Relaxed structures from a DFT study of interstitial H in a stack of amorphous HfO2 between TiN(001) electrodes

They can include metastable forms and reference structures, such as a clean host or a free molecule. Learned potentials proposed many of the starting structures, and made any amorphous part.

A periodic cell (HHf53N65O106Ti65), relaxed in r2SCAN:
290
Lattice="10.79 0 0 0 10.79 0 -0.3902 -0.1193 27.2244" pbc="T T T"
Ti 5.705 5.712 0.031
N 1.152 6.928 0.032
N 9.431 8.635 0.002
N 0.328 0.3 0.062
Ti 2.408 0.702 0.054
N 4.486 1.146 0.051
Ti 6.544 1.659 0.07
N 8.633 1.977 0.067
Ti 10.696 2.296 0.095
Ti 8.172 4.055 0.069
Ti 1.623 4.916 0.058
N 7.782 6.137 0.051
Ti 9.857 6.544 0.084
Ti 3.245 7.328 0.057
Ti 7.328 8.127 0.069
Ti 0.75 9.025 0.105
Ti 4.882 9.871 0.079
Ti 9.077 10.761 0.115
N 2.404 0.725 2.136
Ti 4.48 1.14 2.128
N 6.547 1.566 2.139
N 10.704 2.382 2.131
Ti 2.002 2.788 2.096
N 4.06 3.22 2.089
Ti 6.127 3.626 2.091
N 8.204 4.051 2.133
Ti 10.294 4.466 2.089
N 1.576 4.867 2.112
Ti 3.629 5.295 2.08
N 5.713 5.707 2.094
Ti 7.785 6.13 2.142
N 9.866 6.536 2.144
Ti 1.155 6.935 2.145
N 3.232 7.362 2.114
Ti 5.316 7.785 2.13
N 7.375 8.203 2.126
Ti 9.448 8.604 2.082
Ti 2.819 9.44 2.056
N 4.885 9.859 2.141
Ti 6.948 10.294 2.068
Ti 0.326 0.32 2.163
Ti 8.625 1.975 2.153
N 0.742 9.024 2.16
N 9.041 10.696 2.156
Ti 10.696 2.385 4.227
N 1.982 2.801 4.224
Ti 4.053 3.225 4.206
N 6.128 3.634 4.214
Ti 8.205 4.045 4.23
N 10.284 4.463 4.224
Ti 1.58 4.874 4.207
N 3.639 5.29 4.223
Ti 5.702 5.709 4.218
N 7.794 6.124 4.238
N 1.153 6.952 4.229
Ti 3.225 7.379 4.223
N 5.307 7.785 4.216
Ti 7.387 8.216 4.245
N 9.454 8.615 4.249
Ti 0.737 9.04 4.248
N 2.816 9.447 4.239
Ti 4.888 9.855 4.244
N 6.962 10.275 4.241
N 0.323 0.314 4.272
Ti 2.401 0.717 4.262
N 4.469 1.147 4.25
Ti 6.55 1.545 4.258
N 8.622 1.971 4.253
Ti 9.871 6.543 4.26
Ti 9.035 10.683 4.282
Ti 1.962 2.801 6.349
N 4.048 3.217 6.327
Ti 6.126 3.622 6.325
N 8.206 4.04 6.334
Ti 10.296 4.465 6.339
N 5.718 5.707 6.302
Ti 7.798 6.112 6.348
Ti 1.133 6.958 6.309
N 3.229 7.371 6.311
Ti 5.328 7.794 6.301
N 7.393 8.199 6.342
N 4.888 9.868 6.349
Ti 0.317 0.33 6.384
N 2.384 0.749 6.363
Ti 4.456 1.173 6.394
N 6.545 1.553 6.35
Ti 8.612 1.98 6.361
N 10.687 2.391 6.382
N 1.564 4.88 6.363
Ti 3.649 5.265 6.38
N 9.872 6.532 6.355
Ti 9.472 8.606 6.398
N 0.735 9.038 6.352
Ti 2.803 9.467 6.418
Ti 6.963 10.266 6.401
N 9.035 10.688 6.394
Ti 3.235 7.347 8.28
Ti 2.331 0.786 8.421
Ti 6.554 1.545 8.401
Ti 4.044 3.296 8.4
N 6.123 3.627 8.383
Ti 8.199 3.979 8.388
N 10.284 4.464 8.438
Ti 5.71 5.733 8.357
Ti 9.958 6.499 8.419
N 1.166 6.971 8.418
N 5.309 7.789 8.406
Ti 7.379 8.219 8.391
Ti 0.724 8.996 8.398
Ti 4.936 9.797 8.393
N 4.443 1.176 8.545
N 8.58 1.959 8.539
Ti -0.118 2.457 8.515
N 1.956 2.827 8.457
Ti 1.523 4.882 8.488
N 3.634 5.336 8.529
N 7.806 6.103 8.481
N 2.829 9.424 8.535
Ti 9.025 10.705 8.463
N 0.317 0.338 8.587
N 9.494 8.603 8.583
N 6.958 10.236 8.601
O 5.727 5.752 10.427
O 10.393 2.303 10.519
O 8.191 4.045 10.459
O 7.623 8.131 10.475
O 0.755 9.219 10.524
O 2.44 0.575 10.629
O 6.527 1.309 10.57
O 4.052 3.348 10.621
O 1.663 5.185 10.588
Hf 7.681 5.973 10.612
O 9.827 6.471 10.598
Hf 2.841 9.254 10.639
O 4.791 10.054 10.631
Hf 4.436 1.422 10.687
Hf 3.76 5.343 10.703
O 8.999 10.657 10.702
O 3.411 7.385 11.148
Hf 9.709 8.486 11.118
Hf 0.306 0.573 11.157
Hf 8.321 2.213 11.212
Hf 6.777 9.896 11.197
Hf 0.526 5.594 12.158
O 5.675 8.482 12.512
O 8.328 9.006 12.613
O 7.226 3.033 12.739
O 7.633 6.141 12.695
O 10.503 7.428 12.741
O 1.29 1.369 12.767
O 4.184 1.624 12.79
O 9.593 1.583 12.812
O 4.208 5.412 12.812
O 2.615 9.271 12.832
O -0.115 9.94 12.794
O 6.966 0.271 12.906
O 9.994 4.342 13.018
O 1.86 4.009 13.075
Hf 3.952 7.48 13.249
O 1.857 6.599 13.525
Hf 2.786 0.435 13.726
Hf 3.777 3.604 13.687
Hf 7.784 4.481 13.837
Hf 7.137 7.823 13.774
Hf 8.944 10.653 13.754
Hf 0.389 2.82 13.898
Hf 0.846 8.483 14.075
Hf 6.074 0.738 14.719
O 5.434 7.206 14.683
O 4.415 10.305 14.743
O 2.451 2.191 14.83
O 7.329 9.47 14.978
O 8.028 1.262 15.085
O 5.013 2.385 15.132
O 6.269 4.756 15.081
O 2.904 7.908 15.172
O 1.722 10.169 15.171
O 9.863 9.653 15.331
O 8.915 4.003 15.448
O 8.129 6.703 15.378
O -0.079 1.611 15.507
O 3.413 4.542 15.48
O 0.549 4.657 15.574
Hf 2.028 6.004 15.632
O 0.247 7.213 15.703
Hf 9.656 5.744 16.34
Hf 6.168 6.246 16.385
Hf 3.718 9.402 16.439
Hf 8.943 2.292 16.544
Hf 3.558 2.614 16.603
Hf 0.392 10.671 16.646
O 6.275 0.071 16.724
H 0.25 3.735 16.925
Hf 8.019 9.655 16.906
O 3.276 0.677 17.073
O 4.742 7.755 17.122
O 9.323 0.481 17.398
O 10.375 3.532 17.639
O 7.423 2.5 17.736
O 7.673 5.329 17.701
O 2.057 6.392 17.701
O 1.987 9.287 17.719
O 4.986 5.208 17.802
O 7.219 7.924 17.829
O 4.975 2.523 18.022
O 2.368 3.571 18.007
O 10.135 9.144 17.969
O 1.029 1.05 18.179
O 10.046 6.467 18.243
O 4.523 9.897 18.446
Hf 0.794 7.807 18.603
Hf 5.979 0.841 18.686
Hf 6.379 3.903 18.703
O 7.595 10.431 18.853
Hf 3.268 5.23 18.966
Hf 5.379 8.102 19.05
Hf 2.71 0.084 19.059
Hf 0.769 2.807 19.272
Hf 8.319 6.537 19.426
Hf 9.526 10.4 19.596
O 9.797 1.606 19.854
O 3.794 7.035 19.937
O 6.828 2.127 20.104
O 6.38 6.633 20.072
O 0.708 9.943 20.116
O 4.444 0.996 20.185
O 4.696 4.228 20.229
O 7.617 4.56 20.245
O 8.668 8.481 20.175
O 2.067 4.311 20.429
O 1.162 7.054 20.423
O 1.975 1.584 20.458
O 10.314 3.879 20.468
O 5.978 9.343 20.588
O 3.078 9.616 20.749
Hf 8.531 2.819 20.874
O 9.371 6.261 21.205
Hf 3.476 2.825 21.543
Hf 0.441 5.352 21.524
Hf 5.764 5.375 21.692
Hf 2.808 7.607 21.796
Hf 7.674 9.061 21.846
Hf 4.739 10.417 21.814
O 9.069 10.61 21.774
Hf 1.519 -0.078 21.851
O 3.318 0.923 22.558
O 6.668 7.222 22.629
O 4.998 3.486 22.704
O 4.175 6.147 22.673
O 8.436 2.362 22.769
O 1.727 6.205 22.843
O 4.309 8.643 22.762
O 1.741 9.073 22.931
O 6.457 10.366 22.949
O 0.551 1.164 23.043
O 2.23 3.51 22.966
O 7.102 4.768 23.011
O 10.071 4.779 23.105
Hf 8.55 6.194 23.081
O 9.002 8.203 23.105
Hf 9.449 0.987 23.601
Hf 2.963 5.226 24.344
Hf 5.178 7.55 24.322
Hf 5.947 3.585 24.637
Hf 1.732 2.376 24.704
O 10.356 2.293 25.048
O 5.138 5.552 24.992
O 3.096 7.252 24.984
Hf 2.331 9.268 25.007
O 8.573 10.513 24.95
O 6.123 1.604 25.064
O 3.622 3.3 25.101
Hf 9.85 4.311 25.12
O 9.266 6.381 25.053
O 6.951 8.27 25.112
Hf 9.215 8.469 25.13
O 4.551 9.533 25.117
Hf 6.405 10.437 25.076
O 2.138 0.494 25.165
O 7.869 3.883 25.242
O 1.194 4.559 25.153
O 0.343 8.931 25.212
N 1.611 2.631 27.06
N 5.736 3.554 27.055
N 2.437 9.29 27.147
Ti 3.684 3.085 27.218
N 9.907 4.327 27.214
N 3.246 5.178 27.158
N 4.925 7.651 27.192
N 6.573 10.202 27.181

A periodic cell (HHf53N65O106Ti65), relaxed in r2SCAN:
290
Lattice="10.79 0 0 0 10.79 0 -0.3902 -0.1193 27.2244" pbc="T T T"
N 4.483 1.149 0.049
Ti 5.702 5.713 0.029
N 1.15 6.93 0.031
N 9.428 8.638 0.002
N 0.326 0.302 0.061
Ti 2.405 0.706 0.052
Ti 6.541 1.663 0.069
N 8.63 1.98 0.066
Ti 10.694 2.298 0.096
Ti 8.165 4.057 0.068
Ti 1.621 4.917 0.057
N 7.778 6.139 0.051
Ti 9.854 6.547 0.085
Ti 3.242 7.332 0.053
Ti 7.325 8.129 0.068
Ti 0.749 9.028 0.104
Ti 4.879 9.873 0.078
Ti 9.074 10.762 0.116
N 2.403 0.727 2.135
Ti 4.479 1.141 2.126
N 6.546 1.568 2.138
N 10.704 2.384 2.132
Ti 2.001 2.79 2.096
N 4.059 3.222 2.087
Ti 6.126 3.627 2.09
N 8.203 4.052 2.133
Ti 10.293 4.468 2.09
N 1.576 4.869 2.111
Ti 3.629 5.297 2.078
N 5.712 5.709 2.092
Ti 7.784 6.132 2.141
N 9.865 6.537 2.145
Ti 1.154 6.937 2.144
N 3.232 7.363 2.112
Ti 5.316 7.787 2.128
N 7.374 8.204 2.125
Ti 9.447 8.605 2.081
Ti 2.818 9.441 2.054
N 4.884 9.861 2.14
Ti 6.948 10.296 2.068
Ti 0.326 0.321 2.162
Ti 8.625 1.978 2.152
N 0.742 9.026 2.158
N 9.04 10.697 2.156
N 4.471 1.148 4.248
Ti 10.697 2.386 4.227
N 1.984 2.802 4.224
Ti 4.054 3.226 4.204
N 6.129 3.635 4.213
Ti 8.206 4.046 4.229
N 10.286 4.464 4.225
Ti 1.582 4.874 4.207
N 3.641 5.291 4.221
Ti 5.703 5.71 4.216
N 7.796 6.125 4.238
N 1.155 6.953 4.228
Ti 3.226 7.38 4.22
N 5.308 7.785 4.215
Ti 7.389 8.217 4.244
N 9.456 8.616 4.248
Ti 0.738 9.041 4.247
N 2.817 9.447 4.237
Ti 4.89 9.856 4.242
N 6.963 10.275 4.24
N 0.325 0.315 4.272
Ti 2.403 0.717 4.261
Ti 6.551 1.546 4.257
N 8.624 1.972 4.253
Ti 9.872 6.544 4.259
Ti 9.037 10.684 4.282
N 6.549 1.553 6.349
Ti 1.966 2.801 6.348
N 4.052 3.217 6.325
Ti 6.13 3.623 6.325
N 8.21 4.04 6.334
Ti 10.299 4.465 6.338
N 5.722 5.707 6.301
Ti 7.801 6.112 6.348
Ti 1.136 6.958 6.306
N 3.234 7.371 6.308
Ti 5.332 7.793 6.3
N 7.397 8.199 6.341
N 0.738 9.038 6.35
N 4.892 9.868 6.348
Ti 0.321 0.33 6.385
N 2.387 0.749 6.36
Ti 4.46 1.173 6.392
Ti 8.616 1.98 6.362
N 10.691 2.391 6.382
N 1.568 4.88 6.362
Ti 3.654 5.265 6.378
N 9.876 6.532 6.355
Ti 9.476 8.606 6.398
Ti 2.807 9.467 6.415
Ti 6.967 10.266 6.398
N 9.039 10.688 6.393
Ti 3.242 7.346 8.276
Ti 2.341 0.784 8.419
Ti 6.56 1.543 8.399
Ti 4.049 3.295 8.399
N 6.128 3.627 8.383
Ti 8.203 3.978 8.389
N 10.289 4.464 8.439
Ti 5.718 5.733 8.357
Ti 9.963 6.497 8.419
N 1.172 6.969 8.416
N 5.316 7.788 8.406
Ti 7.383 8.219 8.392
Ti 0.732 8.992 8.395
Ti 4.944 9.797 8.391
N 4.451 1.174 8.543
N 8.586 1.958 8.541
Ti -0.111 2.459 8.513
N 1.962 2.827 8.455
Ti 1.529 4.884 8.486
N 3.641 5.336 8.526
N 7.812 6.103 8.483
N 2.837 9.422 8.531
Ti 9.027 10.704 8.463
N 0.324 0.337 8.592
N 9.5 8.602 8.583
N 6.964 10.236 8.594
O 5.738 5.752 10.429
O 10.402 2.302 10.52
O 8.196 4.041 10.463
O 7.629 8.131 10.479
O 0.766 9.208 10.514
O 2.453 0.569 10.613
O 6.535 1.302 10.576
O 4.059 3.348 10.614
O 1.674 5.191 10.588
Hf 7.692 5.971 10.616
O 9.832 6.468 10.596
Hf 2.851 9.25 10.633
O 4.801 10.05 10.641
Hf 4.445 1.421 10.684
Hf 3.772 5.342 10.697
O 9.005 10.653 10.693
Hf 0.318 0.559 11.13
Hf 9.715 8.486 11.112
Hf 8.329 2.207 11.207
O 3.433 7.386 11.153
Hf 6.786 9.889 11.218
Hf 0.548 5.59 12.167
O 5.704 8.476 12.525
O 8.345 9.004 12.623
O 1.314 1.333 12.745
O 7.247 3.023 12.746
O 7.658 6.135 12.704
O 10.524 7.427 12.729
O 4.193 1.639 12.784
O 9.607 1.575 12.807
O 4.219 5.412 12.809
O 2.621 9.263 12.835
O -0.106 9.938 12.765
O 6.985 0.263 12.924
O 10.023 4.342 13.043
O 1.858 3.993 13.061
Hf 3.972 7.483 13.241
O 1.879 6.594 13.541
Hf 2.82 0.423 13.727
Hf 3.769 3.61 13.678
Hf 7.796 4.472 13.85
Hf 7.173 7.809 13.794
Hf 8.964 10.653 13.778
Hf 0.391 2.76 13.854
Hf 0.817 8.499 14.069
Hf 6.111 0.77 14.734
O 5.454 7.205 14.686
O 4.449 10.309 14.728
O 2.451 2.185 14.822
O 7.394 9.451 15
O 8.05 1.245 15.112
O 5.015 2.399 15.132
O 6.279 4.749 15.088
O 2.933 7.916 15.193
O 1.771 10.172 15.181
O 9.983 9.565 15.259
O 8.935 3.969 15.436
O 8.139 6.666 15.423
O -0.08 1.577 15.483
O 3.405 4.563 15.47
O 0.636 4.512 15.639
Hf 2.088 6.091 15.656
O 0.231 7.047 15.657
H 0.73 3.912 16.408
Hf 9.623 5.64 16.446
Hf 6.178 6.245 16.387
Hf 3.758 9.441 16.45
Hf 9.011 2.315 16.626
Hf 3.559 2.629 16.593
Hf 0.4 10.64 16.635
O 6.223 0.017 16.721
Hf 7.986 9.632 16.945
O 3.298 0.692 17.084
O 4.753 7.767 17.124
O 9.312 0.43 17.357
O 7.362 2.462 17.672
O 10.233 3.592 17.716
O 7.7 5.315 17.704
O 2.056 6.427 17.713
O 1.979 9.301 17.711
O 5.003 5.215 17.807
O 7.213 7.905 17.858
O 4.936 2.543 18.042
O 2.337 3.61 17.951
O 10.116 9.121 17.968
O 1.011 1.07 18.139
O 10.054 6.477 18.296
O 4.506 9.893 18.468
Hf 5.949 0.847 18.671
Hf 6.39 3.884 18.695
Hf 0.79 7.837 18.65
O 7.569 10.439 18.857
Hf 3.269 5.231 18.962
Hf 2.69 0.108 19.055
Hf 5.362 8.092 19.066
Hf 0.683 2.857 19.167
Hf 8.313 6.532 19.451
Hf 9.506 10.391 19.604
O 9.745 1.592 19.809
O 3.775 7.037 19.939
O 6.817 2.138 20.07
O 6.367 6.621 20.085
O 0.694 9.931 20.088
O 4.433 1.005 20.186
O 4.682 4.229 20.225
O 7.626 4.55 20.238
O 8.646 8.48 20.19
O 1.943 1.599 20.427
O 2.053 4.332 20.396
O 1.147 7.067 20.46
O 10.33 3.818 20.561
O 5.96 9.335 20.602
O 3.057 9.631 20.747
Hf 8.525 2.809 20.878
O 9.371 6.247 21.215
Hf 3.436 2.832 21.513
Hf 0.445 5.336 21.545
Hf 5.74 5.367 21.696
Hf 1.498 -0.056 21.832
Hf 2.787 7.618 21.807
Hf 4.719 10.427 21.812
O 9.068 10.61 21.773
Hf 7.655 9.063 21.861
O 3.288 0.936 22.547
O 6.654 7.225 22.64
O 4.972 3.49 22.693
O 4.162 6.158 22.675
O 8.407 2.35 22.773
O 4.289 8.657 22.771
O 2.205 3.53 22.95
O 1.717 6.214 22.863
O 1.722 9.096 22.925
O 6.442 10.378 22.948
O 0.541 1.176 23.044
O 7.089 4.763 23.006
O 10.062 4.785 23.124
Hf 8.539 6.19 23.088
O 8.993 8.199 23.106
Hf 9.441 0.994 23.609
Hf 2.956 5.232 24.347
Hf 5.171 7.555 24.322
Hf 5.938 3.586 24.623
Hf 1.724 2.381 24.69
O 8.567 10.514 24.948
O 5.133 5.554 24.988
O 3.09 7.259 24.987
Hf 2.325 9.277 24.998
O 6.117 1.608 25.063
O 10.348 2.296 25.051
O 3.613 3.3 25.091
Hf 9.843 4.314 25.127
O 9.256 6.385 25.06
O 6.945 8.276 25.112
Hf 9.212 8.471 25.129
O 4.546 9.54 25.121
Hf 6.399 10.442 25.077
O 2.132 0.502 25.164
O 7.86 3.889 25.24
O 1.189 4.556 25.155
O 0.34 8.933 25.211
N 1.607 2.633 27.061
N 5.731 3.556 27.054
N 2.434 9.294 27.142
Ti 3.681 3.087 27.215
N 9.903 4.329 27.219
N 3.243 5.18 27.153
N 4.923 7.653 27.189
N 6.57 10.205 27.182

A periodic cell (HHf53N65O106Ti65), relaxed in r2SCAN:
290
Lattice="10.79 0 0 0 10.79 0 -0.3902 -0.1193 27.2244" pbc="T T T"
Ti 2.406 0.711 0.038
Ti 1.623 4.91 0.046
Ti 5.704 5.708 0.018
N 7.778 6.14 0.048
N 1.154 6.929 0.028
Ti 3.245 7.334 0.042
N 0.328 0.304 0.058
N 4.483 1.152 0.052
Ti 6.54 1.668 0.064
N 8.631 1.98 0.063
Ti 10.701 2.302 0.08
Ti 8.166 4.058 0.053
Ti 9.856 6.545 0.077
Ti 7.324 8.131 0.058
Ti 0.763 9.03 0.097
Ti 4.876 9.873 0.072
Ti 9.077 10.764 0.106
N 2.403 0.724 2.127
Ti 4.477 1.139 2.125
N 6.545 1.567 2.132
Ti 8.624 1.977 2.147
N 10.705 2.382 2.119
Ti 2.004 2.789 2.096
N 4.058 3.22 2.085
Ti 6.121 3.625 2.09
N 8.202 4.051 2.121
Ti 10.294 4.466 2.084
N 1.575 4.865 2.104
Ti 3.626 5.296 2.084
N 5.711 5.707 2.088
Ti 7.785 6.128 2.138
N 9.865 6.534 2.135
Ti 1.156 6.933 2.136
N 3.231 7.36 2.108
Ti 5.313 7.783 2.126
N 7.373 8.203 2.116
Ti 9.446 8.602 2.079
N 0.742 9.023 2.15
Ti 2.821 9.438 2.058
N 4.884 9.858 2.135
Ti 6.946 10.297 2.07
N 9.041 10.695 2.144
Ti 0.327 0.319 2.157
N 4.468 1.141 4.243
Ti 6.547 1.543 4.247
N 8.621 1.966 4.242
Ti 10.695 2.381 4.213
N 1.98 2.798 4.221
Ti 4.051 3.22 4.215
N 6.126 3.63 4.208
Ti 8.204 4.042 4.222
N 10.283 4.457 4.218
Ti 1.578 4.869 4.205
N 3.637 5.286 4.217
Ti 5.701 5.705 4.216
N 7.793 6.12 4.23
Ti 9.87 6.537 4.245
N 1.152 6.947 4.225
Ti 3.222 7.375 4.223
N 5.304 7.78 4.213
Ti 7.386 8.209 4.233
N 9.453 8.61 4.239
Ti 0.738 9.033 4.239
N 2.814 9.441 4.236
Ti 4.884 9.85 4.241
N 6.961 10.27 4.232
N 0.323 0.309 4.262
Ti 2.4 0.713 4.261
Ti 9.035 10.679 4.263
N 6.544 1.543 6.346
Ti 8.614 1.967 6.34
Ti 1.956 2.791 6.343
N 4.045 3.21 6.326
Ti 6.126 3.614 6.314
N 8.205 4.031 6.326
Ti 10.295 4.453 6.33
N 5.716 5.7 6.3
Ti 7.799 6.106 6.333
Ti 1.131 6.948 6.308
N 3.227 7.363 6.314
Ti 5.322 7.787 6.299
N 7.391 8.191 6.338
N 0.734 9.029 6.349
N 4.886 9.858 6.348
Ti 0.316 0.321 6.369
N 2.382 0.737 6.364
Ti 4.454 1.159 6.382
N 10.685 2.381 6.376
N 1.562 4.871 6.363
Ti 3.642 5.264 6.365
N 9.871 6.524 6.35
Ti 9.47 8.598 6.379
Ti 2.802 9.455 6.411
Ti 6.962 10.257 6.38
N 9.034 10.677 6.385
Ti 3.232 7.332 8.299
Ti 2.327 0.774 8.427
Ti 6.557 1.528 8.403
N 1.948 2.812 8.449
Ti 4.052 3.278 8.391
N 6.123 3.613 8.363
Ti 8.194 3.962 8.382
N 10.282 4.447 8.427
Ti 5.713 5.725 8.354
Ti 9.949 6.493 8.428
N 1.159 6.96 8.41
N 5.31 7.782 8.396
Ti 7.388 8.214 8.397
Ti 0.716 8.989 8.401
Ti 4.936 9.792 8.394
N 0.314 0.32 8.549
N 4.443 1.167 8.542
N 8.581 1.944 8.493
Ti 10.665 2.431 8.539
Ti 1.516 4.867 8.505
N 3.637 5.316 8.52
N 7.801 6.091 8.467
N 9.487 8.591 8.536
N 2.827 9.406 8.539
Ti 9.021 10.686 8.471
N 6.958 10.229 8.558
O 8.158 4.019 10.417
O 5.726 5.735 10.392
O 10.368 2.256 10.496
O 7.63 8.115 10.469
O 0.75 9.207 10.521
O 2.432 0.567 10.598
O 6.532 1.294 10.573
O 4.072 3.323 10.56
O 1.665 5.178 10.552
Hf 7.689 5.951 10.632
O 9.81 6.468 10.558
O 4.793 10.036 10.618
Hf 4.434 1.399 10.72
Hf 3.763 5.321 10.726
Hf 2.839 9.241 10.678
O 9.001 10.594 10.678
O 3.418 7.362 11.072
Hf 0.28 0.543 11.211
Hf 9.718 8.459 11.18
Hf 8.294 2.227 11.286
Hf 6.765 9.843 11.271
Hf 0.556 5.513 12.188
O 5.686 8.452 12.523
O 8.317 8.974 12.641
O 7.614 6.109 12.668
O 1.275 1.313 12.78
O 9.574 1.509 12.794
O 4.151 1.603 12.771
O 7.199 3.047 12.762
O 9.957 4.218 12.798
O 4.236 5.376 12.784
O 10.499 7.344 12.754
O 2.653 9.252 12.815
O -0.136 9.864 12.81
O 6.958 0.249 12.932
O 1.897 3.922 12.945
Hf 3.958 7.438 13.294
O 1.917 6.582 13.49
Hf 3.755 3.58 13.69
Hf 2.762 0.422 13.777
Hf 7.167 7.762 13.823
Hf 8.934 10.624 13.81
Hf 0.349 2.843 13.905
Hf 7.74 4.499 13.904
Hf 0.881 8.382 14.091
O 5.445 7.133 14.674
O 4.398 10.263 14.746
Hf 6.068 0.701 14.769
O 2.42 2.18 14.836
O 7.298 9.412 15.001
O 8.013 1.179 15.146
O 4.978 2.334 15.133
O 0.527 4.652 15.053
O 6.232 4.674 15.141
O 2.925 7.859 15.197
O 1.682 10.113 15.152
O 8.969 3.868 15.338
O 8.114 6.56 15.332
O 9.79 9.64 15.406
O -0.122 1.543 15.466
O 3.392 4.511 15.461
Hf 1.97 5.952 15.738
O 0.281 7.207 15.684
Hf 9.89 5.435 16.421
Hf 6.245 6.225 16.398
Hf 3.74 9.377 16.466
Hf 8.99 2.288 16.604
Hf 3.536 2.628 16.605
Hf 0.384 10.647 16.643
O 6.215 0.001 16.738
Hf 8.036 9.64 16.905
O 3.312 0.675 17.063
H 0.803 5.361 17.082
O 4.864 7.804 17.113
O 9.328 0.474 17.456
O 7.339 2.434 17.665
O 10.193 3.611 17.657
O 7.691 5.273 17.728
O 1.966 9.36 17.711
O 5.032 5.243 17.834
O 2.292 6.625 17.797
O 7.301 7.892 17.857
O 2.374 3.684 17.973
O 10.143 9.155 17.982
O 1.044 1.141 18.099
O 4.921 2.551 18.052
O 10.08 6.507 18.302
O 4.49 9.891 18.498
Hf 0.814 7.825 18.614
Hf 5.962 0.852 18.662
Hf 6.402 3.88 18.694
O 7.56 10.415 18.853
Hf 2.686 0.135 19.036
Hf 3.313 5.293 18.966
Hf 0.7 2.916 19.107
Hf 5.432 8.127 19.06
Hf 8.347 6.536 19.391
Hf 9.51 10.417 19.57
O 9.789 1.62 19.842
O 3.877 7.068 20.027
O 6.858 2.134 20.073
O 6.426 6.681 20.116
O 0.71 10.012 20.082
O 4.452 1.042 20.209
O 4.713 4.247 20.244
O 8.678 8.515 20.2
O 7.619 4.569 20.256
O 1.957 1.654 20.409
O 2.082 4.38 20.413
O 10.338 3.888 20.497
O 1.184 7.112 20.457
O 5.962 9.368 20.629
O 3.062 9.673 20.771
Hf 8.553 2.837 20.87
O 9.386 6.281 21.209
Hf 3.45 2.863 21.47
Hf 0.465 5.376 21.512
Hf 5.761 5.413 21.667
Hf 1.5 -0.012 21.812
Hf 2.813 7.65 21.791
Hf 7.666 9.081 21.838
Hf 4.718 10.472 21.816
O 9.076 10.636 21.809
O 3.282 0.98 22.561
O 4.98 3.51 22.701
O 4.192 6.189 22.704
O 6.663 7.268 22.662
O 8.435 2.394 22.782
O 4.27 8.703 22.815
O 2.226 3.558 22.944
O 1.738 6.239 22.855
O 1.704 9.138 22.925
O 0.549 1.223 23.046
O 7.087 4.807 23.017
O 6.449 10.404 22.963
O 10.082 4.803 23.111
Hf 8.557 6.214 23.058
O 9.002 8.221 23.111
Hf 9.437 0.991 23.576
Hf 2.964 5.236 24.312
Hf 5.183 7.56 24.31
Hf 1.729 2.383 24.63
Hf 5.938 3.602 24.581
Hf 2.337 9.283 24.95
O 5.135 5.553 25.008
O 3.091 7.263 25.003
O 8.576 10.527 24.964
O 6.118 1.623 25.078
O 10.366 2.302 25.061
O 3.617 3.301 25.096
Hf 9.847 4.31 25.093
O 9.266 6.392 25.053
O 6.953 8.287 25.128
Hf 9.22 8.479 25.116
O 4.556 9.55 25.145
Hf 6.407 10.457 25.061
O 2.135 0.508 25.17
O 7.864 3.89 25.24
O 1.2 4.547 25.152
O 0.353 8.931 25.221
N 1.61 2.636 27.081
N 5.732 3.556 27.071
N 2.438 9.296 27.13
Ti 3.679 3.089 27.198
N 9.904 4.333 27.201
N 3.244 5.179 27.172
N 4.925 7.653 27.197
N 9.045 8.517 27.22
N 6.571 10.209 27.181
